Relaxed structures from a DFT study of the reaction O-AlMe(OiPr)* + H → O-AlMe(OCMe2)* + H2 (hydrogen abstraction by a radical; following O-H* + AlMe2(OiPr) → O-AlMe(OiPr)* + CH4; the grafted Al is bonded to one O and one OH of the surface) on α-cristobalite SiO2(101) with 4.9 single silanols per nm²

They can include metastable forms and reference structures, such as a clean host or a free molecule. Learned potentials proposed many of the starting structures, and made any amorphous part.

A slab (AlC4H24O65Si32, net moment 1 μB), relaxed in r2SCAN+rVV10 with the first 40 atoms held:
126
Lattice="12.8567 0 0 -2.0524 12.6918 0 0 0 25" pbc="T T F"
H 7.08 2.814 6
H 3.353 5.987 6
H -0.375 9.16 6
H 8.755 12.333 6
H 1.73 0.184 6.474
H 10.859 3.357 6.474
H 7.132 6.53 6.474
H 3.405 9.703 6.474
O 5.86 1.102 7.332
O 2.133 4.275 7.332
O 11.262 7.448 7.332
O 7.535 10.621 7.332
Si 6.589 2.542 7.355
Si 2.862 5.715 7.355
Si -0.866 8.888 7.355
Si 8.264 12.061 7.355
Si 2.254 0.294 7.843
O 9.266 0.518 7.774
Si 11.383 3.467 7.843
O 5.539 3.691 7.774
Si 7.656 6.64 7.843
O 1.812 6.864 7.774
Si 3.929 9.813 7.843
O 10.942 10.037 7.774
O 0 2.816 7.898
O 9.129 5.989 7.898
O 5.402 9.162 7.898
O 1.675 12.335 7.898
Si 5.232 0.017 8.345
O 2.383 1.84 8.29
Si 1.505 3.19 8.345
O 11.512 5.013 8.29
Si 10.634 6.363 8.345
O 7.785 8.186 8.29
Si 6.907 9.536 8.345
O 4.058 11.358 8.29
O 7.806 2.577 8.414
O 4.078 5.75 8.414
O 0.351 8.923 8.414
O 9.48 12.096 8.414
Si 9.106 1.718 8.856
O 10.406 2.674 8.866
Si 5.379 4.895 8.854
O 6.681 5.85 8.862
Si 1.65 8.064 8.851
O 2.953 9.02 8.863
Si 10.781 11.236 8.855
O -0.777 12.196 8.862
O 5.224 0.674 9.818
O 1.515 3.826 9.827
O 10.642 7 9.826
O 6.943 10.19 9.817
O 1.458 7.474 10.341
O 10.602 10.65 10.35
O 8.919 1.147 10.364
O 5.197 4.347 10.362
O 5.453 8.529 11.201
Si 6.255 9.932 11.242
O 1.678 11.742 11.238
Si 4.52 0.459 11.252
O 0.018 2.205 11.257
Si 0.829 3.609 11.267
O 9.18 5.354 11.263
Si 9.967 6.772 11.268
O 3.554 1.695 11.606
O -0.172 4.84 11.578
O 8.95 7.986 11.592
O 5.224 11.142 11.56
Si 9.382 1.363 11.904
Si 5.641 4.572 11.904
Si 1.917 7.731 11.874
Si 11.068 10.879 11.888
O 3.389 7.123 12.143
O 10.846 0.766 12.191
O 7.106 3.959 12.181
O 2.045 9.301 12.194
O -0.327 10.275 12.176
O -1.689 12.454 12.223
O 9.46 2.925 12.287
O 5.769 6.141 12.285
O 5.724 0.465 12.351
Si 12.405 1.14 12.395
O 1.97 3.626 12.41
Si 8.658 4.321 12.406
O 11.123 6.804 12.399
Si 4.931 7.515 12.363
O 7.392 9.965 12.391
Si 1.225 10.686 12.405
Si -0.4 5.951 12.738
Si 8.726 9.109 12.741
Si 4.98 12.293 12.653
O 8.317 0.547 12.839
Si 3.309 2.792 12.787
O 4.567 3.815 12.837
O 0.863 6.957 12.829
O 9.989 10.111 12.826
O 5.164 8.273 13.797
O 1.581 11.321 13.816
O -0.187 1.787 13.863
O 8.908 4.996 13.868
O 4.56 11.474 14.07
H 0.724 1.739 14.188
O 2.991 2.105 14.205
H 9.819 4.957 14.192
O -0.747 5.225 14.154
H 6.051 8.177 14.172
O 8.367 8.393 14.159
H 4.935 10.579 14.161
H 8.774 7.541 14.348
H -0.283 4.41 14.37
H 3.667 1.532 14.653
H 6.868 2.379 14.784
Al 2.816 11.564 15.003
H 5.367 3.183 15.224
O 4.837 0.576 15.401
C 6.177 2.571 15.624
H 2.959 9.161 15.809
C 5.67 1.308 16.217
C 3.044 10.137 16.297
H 6.721 3.159 16.363
H 5.231 12.66 16.738
H 4.007 10.157 16.813
H 2.272 10.165 17.071
C 6.476 0.556 17.212
H 3.809 12.546 17.78
H 6.955 1.24 17.913

A slab (AlC4H24O65Si32, net moment 1 μB), relaxed in r2SCAN+rVV10 with the first 40 atoms held:
126
Lattice="12.8567 0 0 -2.0524 12.6918 0 0 0 25" pbc="T T F"
H 7.08 2.814 6
H 3.353 5.987 6
H -0.375 9.16 6
H 8.755 12.333 6
H 1.73 0.184 6.474
H 10.859 3.357 6.474
H 7.132 6.53 6.474
H 3.405 9.703 6.474
O 5.86 1.102 7.332
O 2.133 4.275 7.332
O 11.262 7.448 7.332
O 7.535 10.621 7.332
Si 6.589 2.542 7.355
Si 2.862 5.715 7.355
Si -0.866 8.888 7.355
Si 8.264 12.061 7.355
Si 2.254 0.294 7.843
O 9.266 0.518 7.774
Si 11.383 3.467 7.843
O 5.539 3.691 7.774
Si 7.656 6.64 7.843
O 1.812 6.864 7.774
Si 3.929 9.813 7.843
O 10.942 10.037 7.774
O 0 2.816 7.898
O 9.129 5.989 7.898
O 5.402 9.162 7.898
O 1.675 12.335 7.898
Si 5.232 0.017 8.345
O 2.383 1.84 8.29
Si 1.505 3.19 8.345
O 11.512 5.013 8.29
Si 10.634 6.363 8.345
O 7.785 8.186 8.29
Si 6.907 9.536 8.345
O 4.058 11.358 8.29
O 7.806 2.577 8.414
O 4.078 5.75 8.414
O 0.351 8.923 8.414
O 9.48 12.096 8.414
Si 9.107 1.719 8.854
O 10.407 2.676 8.866
Si 5.378 4.894 8.857
O 6.68 5.849 8.863
Si 1.65 8.063 8.851
O 2.953 9.02 8.863
Si 10.783 11.237 8.856
O -0.777 12.198 8.862
O 5.218 0.675 9.818
O 1.514 3.843 9.816
O 10.642 7.002 9.826
O 6.935 10.189 9.819
O 1.459 7.464 10.337
O 8.928 1.144 10.36
O 5.196 4.344 10.366
O 10.614 10.652 10.352
O 5.455 8.529 11.213
Si 6.253 9.935 11.248
Si 4.521 0.471 11.258
O 0.039 2.215 11.253
Si 0.831 3.629 11.257
O 9.173 5.367 11.268
Si 9.965 6.782 11.269
O 1.683 11.754 11.264
O 3.554 1.706 11.611
O -0.185 4.848 11.568
O 8.954 8.002 11.59
O 5.22 11.141 11.573
Si 9.397 1.369 11.897
Si 5.644 4.567 11.909
Si 1.919 7.725 11.869
Si 11.078 10.888 11.891
O 3.39 7.116 12.144
O 10.864 0.781 12.19
O 7.111 3.955 12.183
O 2.049 9.296 12.175
O -0.319 10.283 12.193
O -1.676 12.464 12.219
O 5.736 0.486 12.346
O 9.47 2.932 12.273
O 5.771 6.136 12.284
Si 12.423 1.153 12.392
O 1.984 3.675 12.383
Si 8.661 4.323 12.405
O 11.12 6.813 12.402
Si 4.931 7.509 12.369
O 7.393 9.974 12.392
Si 1.238 10.68 12.418
Si -0.404 5.955 12.734
Si 8.731 9.123 12.741
Si 4.988 12.309 12.651
O 8.336 0.549 12.83
Si 3.299 2.814 12.781
O 0.862 6.957 12.826
O 9.993 10.126 12.827
O 4.582 3.805 12.856
O 5.162 8.255 13.809
O 1.612 11.279 13.839
O -0.161 1.804 13.857
O 8.912 4.985 13.872
O -0.749 5.222 14.147
O 4.566 11.522 14.086
H 0.761 1.781 14.162
O 2.92 2.133 14.189
H 9.825 4.952 14.19
H 6.052 8.165 14.177
O 8.373 8.408 14.159
H 4.955 10.639 14.21
H -0.295 4.398 14.352
H 8.802 7.57 14.364
H 3.581 1.536 14.637
H 6.524 2.7 14.891
Al 2.827 11.628 15.02
O 4.748 0.645 15.344
H 7.404 1.228 15.302
C 6.734 1.99 15.708
H 3.395 9.369 16.074
C 5.478 1.398 16.242
H 7.273 2.531 16.486
C 3.133 10.363 16.453
H 4.098 2.955 16.775
H 2.24 10.233 17.07
H 3.937 10.681 17.122
C 4.658 2.128 17.243
H 3.923 1.465 17.704
H 5.284 2.558 18.025

A slab (AlC4H24O65Si32, net moment 1 μB), relaxed in r2SCAN+rVV10 with the first 40 atoms held:
126
Lattice="12.8567 0 0 -2.0524 12.6918 0 0 0 25" pbc="T T F"
H 7.08 2.814 6
H 3.353 5.987 6
H -0.375 9.16 6
H 8.755 12.333 6
H 1.73 0.184 6.474
H 10.859 3.357 6.474
H 7.132 6.53 6.474
H 3.405 9.703 6.474
O 5.86 1.102 7.332
O 2.133 4.275 7.332
O 11.262 7.448 7.332
O 7.535 10.621 7.332
Si 6.589 2.542 7.355
Si 2.862 5.715 7.355
Si -0.866 8.888 7.355
Si 8.264 12.061 7.355
Si 2.254 0.294 7.843
O 9.266 0.518 7.774
Si 11.383 3.467 7.843
O 5.539 3.691 7.774
Si 7.656 6.64 7.843
O 1.812 6.864 7.774
Si 3.929 9.813 7.843
O 10.942 10.037 7.774
O 0 2.816 7.898
O 9.129 5.989 7.898
O 5.402 9.162 7.898
O 1.675 12.335 7.898
Si 5.232 0.017 8.345
O 2.383 1.84 8.29
Si 1.505 3.19 8.345
O 11.512 5.013 8.29
Si 10.634 6.363 8.345
O 7.785 8.186 8.29
Si 6.907 9.536 8.345
O 4.058 11.358 8.29
O 7.806 2.577 8.414
O 4.078 5.75 8.414
O 0.351 8.923 8.414
O 9.48 12.096 8.414
Si 9.106 1.719 8.855
O 10.406 2.675 8.865
Si 5.378 4.894 8.855
O 6.68 5.85 8.862
Si 1.65 8.063 8.851
O 2.952 9.02 8.863
Si 10.782 11.237 8.856
O -0.777 12.197 8.862
O 5.216 0.674 9.818
O 1.515 3.836 9.82
O 10.643 7.002 9.826
O 6.938 10.189 9.818
O 1.46 7.463 10.336
O 8.926 1.146 10.362
O 5.199 4.343 10.363
O 10.609 10.652 10.352
O 5.449 8.537 11.211
Si 6.253 9.938 11.247
Si 4.519 0.47 11.259
O 0.031 2.211 11.254
Si 0.83 3.622 11.261
O 9.174 5.366 11.265
Si 9.966 6.78 11.268
O 1.679 11.753 11.264
O 3.554 1.707 11.615
O -0.182 4.845 11.57
O 8.954 7.999 11.589
O 5.226 11.151 11.569
Si 9.393 1.37 11.9
Si 5.645 4.572 11.904
Si 1.92 7.724 11.868
Si 11.074 10.885 11.891
O 3.391 7.116 12.144
O 10.857 0.776 12.19
O 7.11 3.956 12.182
O 2.047 9.296 12.173
O -0.323 10.278 12.187
O -1.68 12.46 12.221
O 5.732 0.483 12.347
O 9.47 2.934 12.274
O 5.777 6.142 12.273
Si 12.417 1.149 12.393
O 1.976 3.658 12.395
Si 8.66 4.325 12.405
O 11.121 6.81 12.4
Si 4.932 7.512 12.366
O 7.392 9.972 12.393
Si 1.233 10.678 12.416
Si -0.403 5.953 12.734
Si 8.729 9.119 12.741
Si 4.986 12.309 12.654
O 8.328 0.558 12.837
Si 3.304 2.813 12.788
O 4.574 3.82 12.845
O 0.863 6.955 12.825
O 9.991 10.122 12.828
O 5.166 8.253 13.807
O 1.599 11.274 13.84
O -0.17 1.799 13.859
O 8.912 4.992 13.87
O -0.748 5.222 14.148
O 4.561 11.513 14.08
H 0.747 1.766 14.173
O 2.954 2.138 14.204
H 9.825 4.957 14.188
H 6.057 8.163 14.174
O 8.371 8.401 14.158
H 4.967 10.64 14.214
H -0.292 4.4 14.355
H 8.79 7.556 14.354
H 6.689 2.231 14.536
H 3.627 1.558 14.656
Al 2.826 11.601 15.014
O 4.774 0.618 15.361
C 6.337 2.453 15.546
H 5.634 3.298 15.453
H 3.333 9.301 16.002
H 7.182 2.798 16.142
C 5.687 1.27 16.169
C 3.133 10.296 16.413
H 2.261 10.192 17.065
H 3.98 10.558 17.054
C 5.375 1.257 17.622
H 4.499 1.887 17.845
H 5.14 0.249 17.97
H 6.212 1.641 18.207

A slab (AlC4H24O65Si32, net moment 1 μB), relaxed in r2SCAN+rVV10 with the first 40 atoms held:
126
Lattice="12.8567 0 0 -2.0524 12.6918 0 0 0 25" pbc="T T F"
H 7.08 2.814 6
H 3.353 5.987 6
H -0.375 9.16 6
H 8.755 12.333 6
H 1.73 0.184 6.474
H 10.859 3.357 6.474
H 7.132 6.53 6.474
H 3.405 9.703 6.474
O 5.86 1.102 7.332
O 2.133 4.275 7.332
O 11.262 7.448 7.332
O 7.535 10.621 7.332
Si 6.589 2.542 7.355
Si 2.862 5.715 7.355
Si -0.866 8.888 7.355
Si 8.264 12.061 7.355
Si 2.254 0.294 7.843
O 9.266 0.518 7.774
Si 11.383 3.467 7.843
O 5.539 3.691 7.774
Si 7.656 6.64 7.843
O 1.812 6.864 7.774
Si 3.929 9.813 7.843
O 10.942 10.037 7.774
O 0 2.816 7.898
O 9.129 5.989 7.898
O 5.402 9.162 7.898
O 1.675 12.335 7.898
Si 5.232 0.017 8.345
O 2.383 1.84 8.29
Si 1.505 3.19 8.345
O 11.512 5.013 8.29
Si 10.634 6.363 8.345
O 7.785 8.186 8.29
Si 6.907 9.536 8.345
O 4.058 11.358 8.29
O 7.806 2.577 8.414
O 4.078 5.75 8.414
O 0.351 8.923 8.414
O 9.48 12.096 8.414
Si 9.106 1.719 8.855
O 10.406 2.675 8.865
Si 5.378 4.894 8.854
O 6.68 5.85 8.862
Si 1.65 8.063 8.851
O 2.952 9.02 8.863
Si 10.782 11.237 8.856
O -0.777 12.197 8.862
O 5.216 0.674 9.818
O 1.515 3.836 9.821
O 10.643 7.002 9.826
O 6.938 10.19 9.818
O 1.461 7.462 10.336
O 8.926 1.147 10.362
O 5.199 4.342 10.362
O 10.609 10.652 10.352
O 5.447 8.539 11.211
Si 6.252 9.94 11.247
Si 4.518 0.471 11.259
O 0.03 2.212 11.254
Si 0.829 3.622 11.261
O 9.172 5.368 11.264
Si 9.965 6.781 11.267
O 1.678 11.755 11.265
O 3.554 1.708 11.614
O -0.182 4.846 11.569
O 8.954 8.001 11.588
O 5.227 11.153 11.569
Si 9.392 1.372 11.9
Si 5.644 4.573 11.903
Si 1.919 7.724 11.868
Si 11.074 10.885 11.891
O 3.391 7.117 12.145
O 10.857 0.778 12.191
O 7.109 3.956 12.183
O 2.047 9.296 12.172
O -0.324 10.279 12.188
O -1.681 12.461 12.221
O 5.732 0.485 12.347
O 9.469 2.936 12.274
O 5.777 6.144 12.271
Si 12.416 1.15 12.393
O 1.975 3.658 12.396
Si 8.659 4.326 12.404
O 11.12 6.81 12.4
Si 4.932 7.513 12.366
O 7.391 9.972 12.393
Si 1.232 10.678 12.416
Si -0.404 5.953 12.733
Si 8.728 9.119 12.74
Si 4.986 12.312 12.654
O 8.327 0.561 12.837
Si 3.303 2.814 12.787
O 4.573 3.823 12.844
O 0.861 6.957 12.825
O 9.99 10.123 12.828
O 5.166 8.252 13.808
O 1.599 11.273 13.84
O -0.17 1.8 13.859
O 8.91 4.993 13.869
O -0.748 5.222 14.147
O 4.561 11.516 14.08
H 0.747 1.767 14.173
O 2.957 2.138 14.204
H 9.823 4.957 14.189
H 6.058 8.163 14.173
O 8.371 8.4 14.157
H 4.97 10.645 14.218
H -0.292 4.399 14.353
H 8.788 7.554 14.351
H 6.645 2.252 14.502
H 3.63 1.558 14.657
Al 2.825 11.601 15.014
O 4.77 0.618 15.363
C 6.322 2.464 15.524
H 5.616 3.309 15.46
H 3.353 9.304 15.995
H 7.185 2.804 16.098
C 5.693 1.274 16.154
C 3.136 10.294 16.41
H 2.259 10.174 17.052
H 3.973 10.562 17.061
C 5.416 1.249 17.615
H 4.532 1.86 17.86
H 5.209 0.235 17.965
H 6.258 1.648 18.181

A slab (AlC4H24O65Si32, net moment 1 μB), relaxed in r2SCAN+rVV10 with the first 40 atoms held:
126
Lattice="12.8567 0 0 -2.0524 12.6918 0 0 0 25" pbc="T T F"
H 7.08 2.814 6
H 3.353 5.987 6
H -0.375 9.16 6
H 8.755 12.333 6
H 1.73 0.184 6.474
H 10.859 3.357 6.474
H 7.132 6.53 6.474
H 3.405 9.703 6.474
O 5.86 1.102 7.332
O 2.133 4.275 7.332
O 11.262 7.448 7.332
O 7.535 10.621 7.332
Si 6.589 2.542 7.355
Si 2.862 5.715 7.355
Si -0.866 8.888 7.355
Si 8.264 12.061 7.355
Si 2.254 0.294 7.843
O 9.266 0.518 7.774
Si 11.383 3.467 7.843
O 5.539 3.691 7.774
Si 7.656 6.64 7.843
O 1.812 6.864 7.774
Si 3.929 9.813 7.843
O 10.942 10.037 7.774
O 0 2.816 7.898
O 9.129 5.989 7.898
O 5.402 9.162 7.898
O 1.675 12.335 7.898
Si 5.232 0.017 8.345
O 2.383 1.84 8.29
Si 1.505 3.19 8.345
O 11.512 5.013 8.29
Si 10.634 6.363 8.345
O 7.785 8.186 8.29
Si 6.907 9.536 8.345
O 4.058 11.358 8.29
O 7.806 2.577 8.414
O 4.078 5.75 8.414
O 0.351 8.923 8.414
O 9.48 12.096 8.414
Si 9.106 1.719 8.855
O 10.406 2.675 8.865
Si 5.378 4.894 8.855
O 6.68 5.85 8.862
Si 1.65 8.063 8.851
O 2.952 9.02 8.863
Si 10.782 11.237 8.856
O -0.777 12.197 8.862
O 5.216 0.674 9.818
O 1.515 3.836 9.82
O 10.642 7.002 9.826
O 6.938 10.19 9.818
O 1.461 7.463 10.337
O 8.926 1.146 10.362
O 5.199 4.342 10.362
O 10.609 10.652 10.352
O 5.449 8.537 11.211
Si 6.253 9.939 11.247
Si 4.519 0.47 11.259
O 0.031 2.212 11.254
Si 0.83 3.622 11.261
O 9.173 5.367 11.266
Si 9.966 6.781 11.268
O 1.679 11.754 11.264
O 3.554 1.707 11.615
O -0.182 4.846 11.569
O 8.954 8 11.589
O 5.226 11.151 11.569
Si 9.393 1.37 11.9
Si 5.645 4.572 11.904
Si 1.92 7.724 11.868
Si 11.075 10.885 11.891
O 3.392 7.116 12.144
O 10.858 0.776 12.19
O 7.11 3.955 12.182
O 2.048 9.296 12.173
O -0.323 10.278 12.187
O -1.68 12.461 12.22
O 5.733 0.484 12.347
O 9.47 2.934 12.273
O 5.778 6.142 12.271
Si 12.417 1.149 12.393
O 1.976 3.659 12.395
Si 8.661 4.325 12.404
O 11.121 6.811 12.4
Si 4.933 7.511 12.366
O 7.392 9.973 12.393
Si 1.233 10.678 12.416
Si -0.403 5.954 12.734
Si 8.729 9.12 12.741
Si 4.987 12.311 12.654
O 8.328 0.559 12.836
Si 3.304 2.814 12.788
O 4.574 3.821 12.845
O 0.863 6.956 12.825
O 9.991 10.123 12.828
O 5.167 8.25 13.808
O 1.6 11.274 13.84
O -0.17 1.799 13.859
O 8.912 4.989 13.87
O -0.748 5.223 14.148
O 4.561 11.515 14.081
H 0.747 1.766 14.173
O 2.954 2.139 14.204
H 9.825 4.955 14.189
H 6.059 8.161 14.173
O 8.371 8.403 14.158
H 4.971 10.645 14.219
H -0.291 4.401 14.356
H 8.794 7.562 14.359
H 6.69 2.225 14.527
H 3.627 1.561 14.657
Al 2.826 11.602 15.014
O 4.773 0.62 15.361
H 5.645 3.297 15.449
C 6.344 2.449 15.539
H 3.338 9.303 16.001
H 7.195 2.789 16.13
C 5.691 1.27 16.165
C 3.134 10.297 16.412
H 2.262 10.189 17.063
H 3.979 10.561 17.055
C 5.385 1.259 17.62
H 4.517 1.899 17.847
H 5.14 0.254 17.968
H 6.229 1.633 18.201
